Relaxed surfaces of MnTiMg2N4 (P2/m)

Miller indices refer to the conventional cell with roughly a = 5.1 Å, b = 2.9 Å, c = 5.2 Å, beta = 109.0°. A slab's termination, or an adsorbate's site, needn't be the most stable one. Unless it was free, the lattice is the bulk crystal's, which may come from another functional.

A (111) slab (32 Mg, 16 Mn, 64 N and 16 Ti atoms), relaxed in RPBE:
128
Lattice="11.9911 0 0 -6.0067 12.2499 0 0 0 21.31" pbc="T T F"
N 1.523 1.197 7.388
N 4.568 1.181 7.358
N 7.519 1.197 7.388
N 10.563 1.181 7.358
Mg 0.034 2.828 7.389
Mg 3.057 2.841 7.407
Mg 6.03 2.828 7.389
Mg 9.052 2.841 7.407
N -1.426 7.314 7.352
N 1.527 7.317 7.39
N 4.57 7.314 7.352
N 7.523 7.317 7.39
Mg -2.94 8.96 7.404
Mg 0.049 8.955 7.392
Mg 3.056 8.96 7.404
Mg 6.045 8.955 7.392
N -1.432 4.488 7.531
N 1.534 4.488 7.5
N 4.564 4.488 7.531
N 7.529 4.488 7.5
N -4.453 10.612 7.501
N -1.428 10.605 7.53
N 1.543 10.612 7.501
N 4.567 10.605 7.53
Mn 0.017 5.971 7.593
Ti 3.045 5.963 7.58
Mn 6.012 5.971 7.593
Ti 9.04 5.963 7.58
Ti -3.017 12.093 7.569
Mn -0.02 12.087 7.621
Ti 2.978 12.093 7.569
Mn 5.976 12.087 7.621
Ti 1.496 4.344 9.508
Ti 7.491 4.344 9.508
N -0.009 5.867 9.501
N 3.057 5.876 9.523
N 5.987 5.867 9.501
N 9.052 5.876 9.523
Ti -4.437 10.453 9.542
Ti 1.559 10.453 9.542
Mn -1.449 10.556 9.523
Mn 4.546 10.556 9.523
N -2.967 12.005 9.518
N -0.025 12.005 9.518
N 3.028 12.005 9.518
N 5.97 12.005 9.518
Mg 1.525 1.379 9.584
Mg 4.523 1.409 9.595
Mg 7.52 1.379 9.584
Mg 10.519 1.409 9.595
N 0.021 2.986 9.642
N 6.017 2.986 9.642
Mn -1.489 4.402 9.578
Mn 4.507 4.402 9.578
Mg -1.47 7.539 9.596
Mg 1.528 7.502 9.579
Mg 4.526 7.539 9.596
Mg 7.524 7.502 9.579
N 0.015 9.121 9.637
N 6.01 9.121 9.637
N 3.048 2.996 9.655
N 9.044 2.996 9.655
N -2.953 9.119 9.659
N 3.043 9.119 9.659
Mn 3.035 2.992 11.732
Mn 9.031 2.992 11.732
N -1.502 4.399 11.655
N 1.525 4.408 11.668
N 4.494 4.399 11.655
N 7.521 4.408 11.668
Mg 0.022 6.015 11.726
Mg 3.019 5.985 11.715
Mg 6.017 6.015 11.726
Mg 9.014 5.985 11.715
N -4.475 10.523 11.673
N -1.508 10.525 11.651
N 1.52 10.523 11.673
N 4.488 10.525 11.651
Mg -2.991 12.105 11.714
Mg 0.007 12.142 11.731
Mg 3.005 12.105 11.714
Mg 6.003 12.142 11.731
N 1.555 1.527 11.809
N 4.485 1.518 11.787
N 7.551 1.527 11.809
N 10.481 1.518 11.787
Ti 0.051 3.05 11.802
Ti 6.046 3.05 11.802
N -1.493 7.639 11.792
N 1.561 7.639 11.792
N 4.503 7.639 11.792
N 7.556 7.639 11.792
Mn -3.011 9.088 11.787
Mn 2.984 9.088 11.787
Ti -0.024 9.191 11.768
Ti 5.972 9.191 11.768
Mn 1.53 1.424 13.717
Ti 4.497 1.431 13.73
Mn 7.525 1.424 13.717
Ti 10.493 1.431 13.73
Ti -1.443 7.551 13.741
Mn 1.555 7.557 13.689
Ti 4.553 7.551 13.741
Mn 7.55 7.557 13.689
N 0.013 2.906 13.81
N 2.978 2.906 13.779
N 6.008 2.906 13.81
N 8.973 2.906 13.779
N -3.032 9.039 13.78
N -0.008 9.032 13.809
N 2.964 9.039 13.78
N 5.988 9.032 13.809
N 0.019 0.077 13.92
N 6.015 0.077 13.92
Mg -1.51 4.553 13.903
Mg 1.512 4.566 13.921
Mg 4.485 4.553 13.903
Mg 7.508 4.566 13.921
N 0.023 6.197 13.922
N 6.019 6.197 13.922
Mg -4.51 10.69 13.918
Mg -1.52 10.684 13.906
Mg 1.486 10.69 13.918
Mg 4.475 10.684 13.906
N 2.972 0.08 13.958
N 8.968 0.08 13.958
N -3.021 6.213 13.952
N 2.974 6.213 13.952

A (111) slab with H added as an adsorbate (1 H, 32 Mg, 16 Mn, 64 N and 16 Ti atoms, net moment 1 μB), relaxed in RPBE with the first 64 atoms held:
129
Lattice="11.9911 0 0 5.9843 12.2499 0 0 0 21.31" pbc="T T F"
N 1.523 1.197 6.138
N 4.568 1.181 6.108
N 7.519 1.197 6.138
N 10.563 1.181 6.108
Mg 6.03 2.828 6.139
Mg 12.025 2.828 6.139
N 4.57 7.314 6.102
N 7.523 7.317 6.14
N 10.565 7.314 6.102
N 13.519 7.317 6.14
Mg 6.045 8.955 6.142
Mg 12.041 8.955 6.142
Mg 3.057 2.841 6.157
Mg 9.052 2.841 6.157
N 7.529 4.488 6.25
N 13.525 4.488 6.25
Mg 9.051 8.96 6.154
Mg 15.047 8.96 6.154
N 4.564 4.488 6.281
N 10.56 4.488 6.281
Ti 3.045 5.963 6.33
Mn 6.012 5.971 6.343
Ti 9.04 5.963 6.33
Mn 12.008 5.971 6.343
N 7.538 10.612 6.251
N 10.563 10.605 6.28
N 13.534 10.612 6.251
N 16.558 10.605 6.28
Ti 8.974 12.093 6.319
Ti 14.969 12.093 6.319
Mn 5.976 12.087 6.371
Mn 11.971 12.087 6.371
Mg 1.525 1.379 8.334
Mg 4.523 1.409 8.345
Mg 7.52 1.379 8.334
Mg 10.519 1.409 8.345
Ti 7.491 4.344 8.258
Ti 13.487 4.344 8.258
Mn 4.507 4.402 8.328
Mn 10.502 4.402 8.328
N 3.057 5.876 8.273
N 5.987 5.867 8.251
N 9.052 5.876 8.273
N 11.982 5.867 8.251
Mg 4.526 7.539 8.346
Mg 7.524 7.502 8.329
Mg 10.521 7.539 8.346
Mg 13.519 7.502 8.329
Ti 7.555 10.453 8.292
Ti 13.55 10.453 8.292
Mn 10.542 10.556 8.273
Mn 16.538 10.556 8.273
N 5.97 12.005 8.268
N 9.024 12.005 8.268
N 11.966 12.005 8.268
N 15.019 12.005 8.268
N 3.048 2.996 8.405
N 6.017 2.986 8.392
N 9.044 2.996 8.405
N 12.012 2.986 8.392
N 6.01 9.121 8.387
N 9.038 9.119 8.409
N 12.006 9.121 8.387
N 15.034 9.119 8.409
N 4.493 4.398 10.406
N 7.524 4.418 10.442
N 10.479 4.409 10.424
N 13.512 4.402 10.417
N 7.513 10.504 10.433
N 10.496 10.529 10.398
N 13.501 10.519 10.42
N 16.483 10.506 10.399
N 4.485 1.518 10.536
N 10.482 1.513 10.534
Mn 3.032 2.988 10.481
Mn 9.027 2.988 10.49
Ti 12.04 3.043 10.547
Mg 3.018 5.982 10.458
Mg 6.034 6.037 10.501
Mg 8.993 6 10.461
Mg 12.009 6.017 10.484
N 4.497 7.633 10.546
N 7.559 7.644 10.484
N 13.55 7.631 10.532
Mn 8.931 9.028 10.536
Ti 6.014 9.148 10.5
Mn 14.992 9.076 10.534
Ti 11.965 9.223 10.466
Mg 5.999 12.121 10.482
Mg 9 12.093 10.465
Mg 11.995 12.148 10.482
Mg 14.999 12.094 10.462
N 1.554 1.522 10.555
N 7.551 1.525 10.556
Ti 6.032 3.052 10.552
N 10.479 7.624 10.575
Mn 13.562 7.539 12.426
Mn 1.529 1.42 12.464
Ti 4.499 1.427 12.48
Mn 7.529 1.409 12.462
Ti 10.498 1.414 12.476
N 2.972 2.903 12.528
N 8.965 2.88 12.527
Ti 4.534 7.545 12.504
Ti 10.639 7.65 12.499
N 14.945 9.033 12.523
N 5.998 2.898 12.559
N 12.002 2.898 12.561
Mn 7.445 7.626 12.612
N 5.964 9.035 12.606
N 8.976 9.028 12.596
N 11.987 9.043 12.568
N 2.965 0.082 12.704
N 6.008 0.07 12.672
N 8.966 0.066 12.702
N 12.01 0.069 12.667
Mg 7.471 4.517 12.677
Mg 10.51 4.52 12.652
Mg 4.468 4.554 12.658
Mg 13.498 4.559 12.669
N 5.966 6.18 12.708
N 12.022 6.206 12.681
N 14.945 6.202 12.696
Mg 7.484 10.68 12.688
Mg 10.449 10.687 12.652
Mg 13.473 10.684 12.665
Mg 16.469 10.664 12.652
N 8.979 6.106 12.951
H 8.992 6.176 13.983

A (111) slab with Cl added as an adsorbate (1 Cl, 32 Mg, 16 Mn, 64 N and 16 Ti atoms), relaxed in RPBE with the first 64 atoms held:
129
Lattice="11.9911 0 0 5.9843 12.2499 0 0 0 21.31" pbc="T T F"
N 1.523 1.197 6.138
N 4.568 1.181 6.108
N 7.519 1.197 6.138
N 10.563 1.181 6.108
Mg 6.03 2.828 6.139
Mg 12.025 2.828 6.139
N 4.57 7.314 6.102
N 7.523 7.317 6.14
N 10.565 7.314 6.102
N 13.519 7.317 6.14
Mg 6.045 8.955 6.142
Mg 12.041 8.955 6.142
Mg 3.057 2.841 6.157
Mg 9.052 2.841 6.157
N 7.529 4.488 6.25
N 13.525 4.488 6.25
Mg 9.051 8.96 6.154
Mg 15.047 8.96 6.154
N 4.564 4.488 6.281
N 10.56 4.488 6.281
Ti 3.045 5.963 6.33
Mn 6.012 5.971 6.343
Ti 9.04 5.963 6.33
Mn 12.008 5.971 6.343
N 7.538 10.612 6.251
N 10.563 10.605 6.28
N 13.534 10.612 6.251
N 16.558 10.605 6.28
Ti 8.974 12.093 6.319
Ti 14.969 12.093 6.319
Mn 5.976 12.087 6.371
Mn 11.971 12.087 6.371
Mg 1.525 1.379 8.334
Mg 4.523 1.409 8.345
Mg 7.52 1.379 8.334
Mg 10.519 1.409 8.345
Ti 7.491 4.344 8.258
Ti 13.487 4.344 8.258
Mn 4.507 4.402 8.328
Mn 10.502 4.402 8.328
N 3.057 5.876 8.273
N 5.987 5.867 8.251
N 9.052 5.876 8.273
N 11.982 5.867 8.251
Mg 4.526 7.539 8.346
Mg 7.524 7.502 8.329
Mg 10.521 7.539 8.346
Mg 13.519 7.502 8.329
Ti 7.555 10.453 8.292
Ti 13.55 10.453 8.292
Mn 10.542 10.556 8.273
Mn 16.538 10.556 8.273
N 5.97 12.005 8.268
N 9.024 12.005 8.268
N 11.966 12.005 8.268
N 15.019 12.005 8.268
N 3.048 2.996 8.405
N 6.017 2.986 8.392
N 9.044 2.996 8.405
N 12.012 2.986 8.392
N 6.01 9.121 8.387
N 9.038 9.119 8.409
N 12.006 9.121 8.387
N 15.034 9.119 8.409
N 4.492 4.406 10.404
N 7.519 4.41 10.412
N 10.489 4.403 10.406
N 13.513 4.406 10.417
N 7.513 10.528 10.421
N 10.483 10.525 10.4
N 13.506 10.527 10.427
N 16.473 10.52 10.374
N 4.501 1.52 10.54
N 10.495 1.516 10.544
Mn 3.028 2.992 10.483
Mn 9.028 2.996 10.484
Ti 12.03 3.049 10.541
Mg 3.017 5.99 10.468
Mg 6.011 6.021 10.475
Mg 9.013 5.983 10.464
Mg 12.01 6.017 10.478
N 4.501 7.645 10.546
N 7.561 7.639 10.536
N 10.492 7.64 10.546
N 13.547 7.64 10.54
Mn 8.984 9.097 10.532
Mn 14.985 9.094 10.543
Ti 5.94 9.214 10.524
Ti 11.98 9.196 10.517
Mg 5.991 12.126 10.502
Mg 9.002 12.108 10.468
Mg 12.007 12.141 10.489
Mg 15.014 12.086 10.49
N 1.564 1.533 10.559
N 7.565 1.534 10.556
Ti 6.026 3.057 10.552
Mn 7.58 1.436 12.447
Mn 7.548 7.574 12.406
Mn 13.551 7.562 12.436
Mn 1.556 1.437 12.469
Ti 4.539 1.424 12.492
Ti 10.556 1.419 12.498
N 2.959 2.908 12.522
N 8.95 2.915 12.509
Ti 4.553 7.557 12.512
Ti 10.558 7.551 12.499
N 6.025 9.001 12.546
N 8.959 9.048 12.52
N 14.943 9.03 12.483
N 5.987 2.923 12.561
N 11.986 2.915 12.563
N 11.988 9.028 12.562
N 2.966 0.092 12.703
N 6.003 0.072 12.673
N 8.935 0.13 12.702
N 12.005 0.082 12.668
Mg 4.472 4.556 12.663
Mg 7.489 4.577 12.673
Mg 10.471 4.555 12.665
Mg 13.491 4.572 12.678
N 6.016 6.202 12.655
N 8.956 6.227 12.708
N 11.998 6.189 12.665
N 14.961 6.212 12.695
Mg 7.475 10.692 12.686
Mg 10.47 10.686 12.669
Mg 13.486 10.692 12.721
Mg 16.479 10.674 13.145
Cl 16.234 10.365 15.437

A (111) slab with Cl added as an adsorbate (1 Cl, 32 Mg, 16 Mn, 64 N and 16 Ti atoms), relaxed in RPBE with the first 64 atoms held:
129
Lattice="11.9911 0 0 5.9843 12.2499 0 0 0 21.31" pbc="T T F"
N 1.523 1.197 6.138
N 4.568 1.181 6.108
N 7.519 1.197 6.138
N 10.563 1.181 6.108
Mg 6.03 2.828 6.139
Mg 12.025 2.828 6.139
N 4.57 7.314 6.102
N 7.523 7.317 6.14
N 10.565 7.314 6.102
N 13.519 7.317 6.14
Mg 6.045 8.955 6.142
Mg 12.041 8.955 6.142
Mg 3.057 2.841 6.157
Mg 9.052 2.841 6.157
N 7.529 4.488 6.25
N 13.525 4.488 6.25
Mg 9.051 8.96 6.154
Mg 15.047 8.96 6.154
N 4.564 4.488 6.281
N 10.56 4.488 6.281
Ti 3.045 5.963 6.33
Mn 6.012 5.971 6.343
Ti 9.04 5.963 6.33
Mn 12.008 5.971 6.343
N 7.538 10.612 6.251
N 10.563 10.605 6.28
N 13.534 10.612 6.251
N 16.558 10.605 6.28
Ti 8.974 12.093 6.319
Ti 14.969 12.093 6.319
Mn 5.976 12.087 6.371
Mn 11.971 12.087 6.371
Mg 1.525 1.379 8.334
Mg 4.523 1.409 8.345
Mg 7.52 1.379 8.334
Mg 10.519 1.409 8.345
Ti 7.491 4.344 8.258
Ti 13.487 4.344 8.258
Mn 4.507 4.402 8.328
Mn 10.502 4.402 8.328
N 3.057 5.876 8.273
N 5.987 5.867 8.251
N 9.052 5.876 8.273
N 11.982 5.867 8.251
Mg 4.526 7.539 8.346
Mg 7.524 7.502 8.329
Mg 10.521 7.539 8.346
Mg 13.519 7.502 8.329
Ti 7.555 10.453 8.292
Ti 13.55 10.453 8.292
Mn 10.542 10.556 8.273
Mn 16.538 10.556 8.273
N 5.97 12.005 8.268
N 9.024 12.005 8.268
N 11.966 12.005 8.268
N 15.019 12.005 8.268
N 3.048 2.996 8.405
N 6.017 2.986 8.392
N 9.044 2.996 8.405
N 12.012 2.986 8.392
N 6.01 9.121 8.387
N 9.038 9.119 8.409
N 12.006 9.121 8.387
N 15.034 9.119 8.409
N 4.49 4.404 10.401
N 7.522 4.411 10.411
N 10.488 4.406 10.404
N 13.512 4.404 10.416
N 7.507 10.529 10.427
N 10.486 10.525 10.408
N 13.505 10.521 10.415
N 16.471 10.52 10.387
N 4.508 1.516 10.546
N 7.565 1.538 10.548
N 10.501 1.518 10.54
Mn 3.031 2.99 10.48
Mn 9.029 3.006 10.47
Ti 12.031 3.05 10.533
Mg 3.014 5.986 10.463
Mg 6.014 6.019 10.471
Mg 9.01 5.99 10.464
Mg 12.006 6.022 10.475
N 4.505 7.638 10.534
N 7.556 7.643 10.545
N 10.488 7.643 10.55
N 13.541 7.637 10.536
Mn 8.989 9.095 10.536
Mn 14.977 9.089 10.531
Ti 5.941 9.217 10.525
Ti 12.002 9.211 10.527
Mg 5.99 12.128 10.506
Mg 9.007 12.108 10.47
Mg 12.021 12.13 10.513
Mg 15.003 12.08 10.482
N 1.566 1.531 10.563
Ti 6.023 3.052 10.554
Mn 7.609 1.444 12.436
Mn 7.548 7.564 12.419
Mn 13.544 7.558 12.434
N 14.944 9 12.443
Mn 1.57 1.444 12.474
Ti 4.56 1.421 12.501
Ti 10.569 1.434 12.491
N 2.948 2.902 12.524
N 8.942 2.922 12.507
Ti 4.539 7.546 12.489
Ti 10.561 7.558 12.498
N 8.956 9.049 12.527
N 5.975 2.933 12.559
N 11.98 2.92 12.564
N 5.987 9.021 12.576
N 11.995 9.024 12.58
N 2.959 0.095 12.708
N 6.005 0.073 12.704
N 11.974 0.064 12.694
N 8.926 0.166 12.655
Mg 4.468 4.554 12.658
Mg 7.483 4.578 12.67
Mg 10.468 4.562 12.659
Mg 13.487 4.574 12.674
N 6.019 6.203 12.656
N 8.949 6.228 12.712
N 11.992 6.186 12.664
N 14.961 6.2 12.691
Mg 7.466 10.691 12.674
Mg 10.473 10.682 12.669
Mg 13.512 10.682 12.968
Mg 16.431 10.663 13.049
Cl 15.101 10.525 15.135

A (111) slab with Cl added as an adsorbate (1 Cl, 32 Mg, 16 Mn, 64 N and 16 Ti atoms, net moment 1 μB), relaxed in RPBE with the first 64 atoms held:
129
Lattice="11.9911 0 0 5.9843 12.2499 0 0 0 21.31" pbc="T T F"
N 1.523 1.197 6.138
N 4.568 1.181 6.108
N 7.519 1.197 6.138
N 10.563 1.181 6.108
Mg 6.03 2.828 6.139
Mg 12.025 2.828 6.139
N 4.57 7.314 6.102
N 7.523 7.317 6.14
N 10.565 7.314 6.102
N 13.519 7.317 6.14
Mg 6.045 8.955 6.142
Mg 12.041 8.955 6.142
Mg 3.057 2.841 6.157
Mg 9.052 2.841 6.157
N 7.529 4.488 6.25
N 13.525 4.488 6.25
Mg 9.051 8.96 6.154
Mg 15.047 8.96 6.154
N 4.564 4.488 6.281
N 10.56 4.488 6.281
Ti 3.045 5.963 6.33
Mn 6.012 5.971 6.343
Ti 9.04 5.963 6.33
Mn 12.008 5.971 6.343
N 7.538 10.612 6.251
N 10.563 10.605 6.28
N 13.534 10.612 6.251
N 16.558 10.605 6.28
Ti 8.974 12.093 6.319
Ti 14.969 12.093 6.319
Mn 5.976 12.087 6.371
Mn 11.971 12.087 6.371
Mg 1.525 1.379 8.334
Mg 4.523 1.409 8.345
Mg 7.52 1.379 8.334
Mg 10.519 1.409 8.345
Ti 7.491 4.344 8.258
Ti 13.487 4.344 8.258
Mn 4.507 4.402 8.328
Mn 10.502 4.402 8.328
N 3.057 5.876 8.273
N 5.987 5.867 8.251
N 9.052 5.876 8.273
N 11.982 5.867 8.251
Mg 4.526 7.539 8.346
Mg 7.524 7.502 8.329
Mg 10.521 7.539 8.346
Mg 13.519 7.502 8.329
Ti 7.555 10.453 8.292
Ti 13.55 10.453 8.292
Mn 10.542 10.556 8.273
Mn 16.538 10.556 8.273
N 5.97 12.005 8.268
N 9.024 12.005 8.268
N 11.966 12.005 8.268
N 15.019 12.005 8.268
N 3.048 2.996 8.405
N 6.017 2.986 8.392
N 9.044 2.996 8.405
N 12.012 2.986 8.392
N 6.01 9.121 8.387
N 9.038 9.119 8.409
N 12.006 9.121 8.387
N 15.034 9.119 8.409
N 4.489 4.4 10.417
N 7.521 4.408 10.417
N 10.484 4.4 10.406
N 13.513 4.416 10.421
N 7.49 10.533 10.417
N 10.479 10.514 10.437
N 13.528 10.524 10.405
N 16.474 10.527 10.391
N 4.485 1.512 10.54
N 10.482 1.521 10.533
Mn 3.034 2.991 10.488
Mn 9.027 2.999 10.476
Ti 12.039 3.052 10.548
Mg 3.022 5.978 10.454
Mg 6.023 6.011 10.477
Mg 9.037 6.013 10.481
Mg 11.976 6.029 10.501
N 4.508 7.631 10.545
N 7.554 7.638 10.541
N 13.567 7.635 10.524
N 10.5 7.665 10.547
Ti 11.878 9.133 10.523
Mn 14.979 9.123 10.504
Ti 5.99 9.202 10.492
Mg 8.999 12.095 10.479
Mg 11.999 12.116 10.49
Mg 14.993 12.113 10.459
Mg 6.001 12.15 10.478
N 1.557 1.532 10.562
N 7.547 1.528 10.559
Ti 6.046 3.041 10.552
Mn 9.003 9.053 10.554
Mn 7.593 7.584 12.434
Mn 13.611 7.641 12.359
Mn 1.529 1.434 12.471
Ti 4.506 1.412 12.486
Mn 7.53 1.432 12.467
Ti 10.499 1.431 12.478
N 2.974 2.918 12.532
N 8.963 2.908 12.528
Ti 4.618 7.566 12.493
N 12.108 8.994 12.537
N 8.919 9.063 12.476
N 14.954 9.062 12.493
N 6.01 2.896 12.562
N 11.998 2.907 12.558
N 5.973 9.044 12.566
N 2.966 0.087 12.716
N 6.005 0.065 12.673
N 8.969 0.087 12.704
N 12.004 0.083 12.667
Mg 4.493 4.528 12.666
Mg 10.463 4.524 12.656
Mg 7.5 4.568 12.671
Mg 13.481 4.569 12.672
N 5.987 6.174 12.672
N 8.965 6.226 12.682
N 11.984 6.163 12.666
N 14.9 6.288 12.73
Mg 7.468 10.707 12.678
Mg 13.483 10.712 12.655
Mg 16.469 10.702 12.654
Ti 10.612 7.485 12.816
Mg 10.464 10.648 12.762
Cl 10.504 8.157 15.119

A (111) slab with Cl added as an adsorbate (1 Cl, 32 Mg, 16 Mn, 64 N and 16 Ti atoms, net moment 0.8 μB), relaxed in RPBE with the first 64 atoms held:
129
Lattice="11.9911 0 0 5.9843 12.2499 0 0 0 21.31" pbc="T T F"
N 1.523 1.197 6.138
N 4.568 1.181 6.108
N 7.519 1.197 6.138
N 10.563 1.181 6.108
Mg 6.03 2.828 6.139
Mg 12.025 2.828 6.139
N 4.57 7.314 6.102
N 7.523 7.317 6.14
N 10.565 7.314 6.102
N 13.519 7.317 6.14
Mg 6.045 8.955 6.142
Mg 12.041 8.955 6.142
Mg 3.057 2.841 6.157
Mg 9.052 2.841 6.157
N 7.529 4.488 6.25
N 13.525 4.488 6.25
Mg 9.051 8.96 6.154
Mg 15.047 8.96 6.154
N 4.564 4.488 6.281
N 10.56 4.488 6.281
Ti 3.045 5.963 6.33
Mn 6.012 5.971 6.343
Ti 9.04 5.963 6.33
Mn 12.008 5.971 6.343
N 7.538 10.612 6.251
N 10.563 10.605 6.28
N 13.534 10.612 6.251
N 16.558 10.605 6.28
Ti 8.974 12.093 6.319
Ti 14.969 12.093 6.319
Mn 5.976 12.087 6.371
Mn 11.971 12.087 6.371
Mg 1.525 1.379 8.334
Mg 4.523 1.409 8.345
Mg 7.52 1.379 8.334
Mg 10.519 1.409 8.345
Ti 7.491 4.344 8.258
Ti 13.487 4.344 8.258
Mn 4.507 4.402 8.328
Mn 10.502 4.402 8.328
N 3.057 5.876 8.273
N 5.987 5.867 8.251
N 9.052 5.876 8.273
N 11.982 5.867 8.251
Mg 4.526 7.539 8.346
Mg 7.524 7.502 8.329
Mg 10.521 7.539 8.346
Mg 13.519 7.502 8.329
Ti 7.555 10.453 8.292
Ti 13.55 10.453 8.292
Mn 10.542 10.556 8.273
Mn 16.538 10.556 8.273
N 5.97 12.005 8.268
N 9.024 12.005 8.268
N 11.966 12.005 8.268
N 15.019 12.005 8.268
N 3.048 2.996 8.405
N 6.017 2.986 8.392
N 9.044 2.996 8.405
N 12.012 2.986 8.392
N 6.01 9.121 8.387
N 9.038 9.119 8.409
N 12.006 9.121 8.387
N 15.034 9.119 8.409
N 4.488 4.396 10.399
N 7.518 4.407 10.414
N 10.485 4.399 10.41
N 13.512 4.409 10.418
N 7.509 10.529 10.411
N 10.476 10.517 10.388
N 13.508 10.524 10.429
N 16.481 10.528 10.416
N 4.488 1.517 10.536
N 10.48 1.516 10.54
Mn 3.03 2.997 10.482
Ti 6.034 3.046 10.546
Mn 9.027 2.991 10.485
Mg 2.999 6.008 10.483
Mg 6.006 6.009 10.469
Mg 9.018 5.98 10.459
Mg 12.027 6.034 10.504
N 4.506 7.642 10.535
N 7.558 7.637 10.531
Mn 9.013 9.107 10.518
Ti 12.036 9.147 10.537
Mn 14.967 9.068 10.542
Ti 5.947 9.202 10.509
Mg 6.003 12.145 10.484
Mg 9 12.104 10.461
Mg 11.993 12.123 10.484
Mg 14.992 12.102 10.476
N 1.555 1.53 10.557
N 7.55 1.526 10.56
Ti 12.036 3.056 10.553
N 10.486 7.635 10.55
N 13.54 7.657 10.571
Mn 7.58 7.59 12.379
Mn 1.539 1.433 12.462
Ti 4.509 1.424 12.481
Mn 7.529 1.428 12.466
Ti 10.508 1.425 12.486
N 2.963 2.905 12.522
N 8.964 2.913 12.528
Ti 4.558 7.499 12.505
Ti 10.585 7.549 12.514
N 8.941 9.052 12.507
N 11.937 9.058 12.548
N 14.969 9.057 12.486
N 5.997 2.906 12.559
N 12 2.902 12.561
N 6.012 6.186 12.646
N 6.02 9.016 12.563
N 2.966 0.086 12.702
N 6.008 0.078 12.669
N 8.958 0.089 12.716
N 11.999 0.073 12.67
Mg 4.473 4.54 12.663
Mg 10.475 4.539 12.674
Mg 7.485 4.565 12.666
Mg 13.492 4.584 12.691
N 11.948 6.164 12.671
N 15 6.196 12.673
N 8.916 6.252 12.713
Mn 13.574 7.616 12.661
Mg 7.474 10.697 12.665
Mg 10.461 10.684 12.655
Mg 13.467 10.694 12.73
Mg 16.466 10.679 12.687
Cl 13.602 7.893 14.981
